Relaxed crystal structures

ScTi5N4 (C2/m), relaxed in r2SCAN:
{"group": "C2/m", "cell": {"a": 12.901, "b": 3.045, "c": 6.152, "beta": 105.17}, "sites": [["Sc", "2a", 0, 0, 0], ["Ti", "2c", 0, 0, 0.5], ["Ti", "4i", 0.3268, 0, 0.6802], ["Ti", "4i", 0.3366, 0, 0.1496], ["N", "4i", 0.172, 0, 0.0894], ["N", "4i", 0.4944, 0, 0.7346]]}

AlTi2V2N3 (P63/mmc), relaxed in r2SCAN:
{"group": "P6_3/mmc", "cell": {"a": 2.946, "c": 22.895}, "sites": [["Al", "2c", "1/3", "2/3", 0.25], ["Ti", "4f", "1/3", "2/3", 0.0557], ["V", "4e", 0, 0, 0.1548], ["N", "2a", 0, 0, 0], ["N", "4f", "1/3", "2/3", 0.6078]]}

CdTi3N2 (P63/mmc), relaxed in r2SCAN:
{"group": "P6_3/mmc", "cell": {"a": 3.062, "c": 18.761}, "sites": [["Cd", "2b", 0, 0, 0.25], ["Ti", "2a", 0, 0, 0], ["Ti", "4f", "1/3", "2/3", 0.12], ["N", "4f", "1/3", "2/3", 0.5666]]}

Ti3VN4 (Pm-3m), relaxed in r2SCAN:
{"group": "Pm-3m", "cell": {"a": 4.22}, "sites": [["Ti", "3c", 0, 0.5, 0.5], ["V", "1a", 0, 0, 0], ["N", "1b", 0.5, 0.5, 0.5], ["N", "3d", 0.5, 0, 0]]}

HfTi5N4 (C2/m), relaxed in r2SCAN:
{"group": "C2/m", "cell": {"a": 13.018, "b": 3.055, "c": 6.129, "beta": 104.79}, "sites": [["Hf", "2a", 0, 0, 0], ["Ti", "2c", 0, 0, 0.5], ["Ti", "4i", 0.3263, 0, 0.6769], ["Ti", "4i", 0.3339, 0, 0.1507], ["N", "4i", 0.1717, 0, 0.0885], ["N", "4i", 0.4947, 0, 0.7357]]}
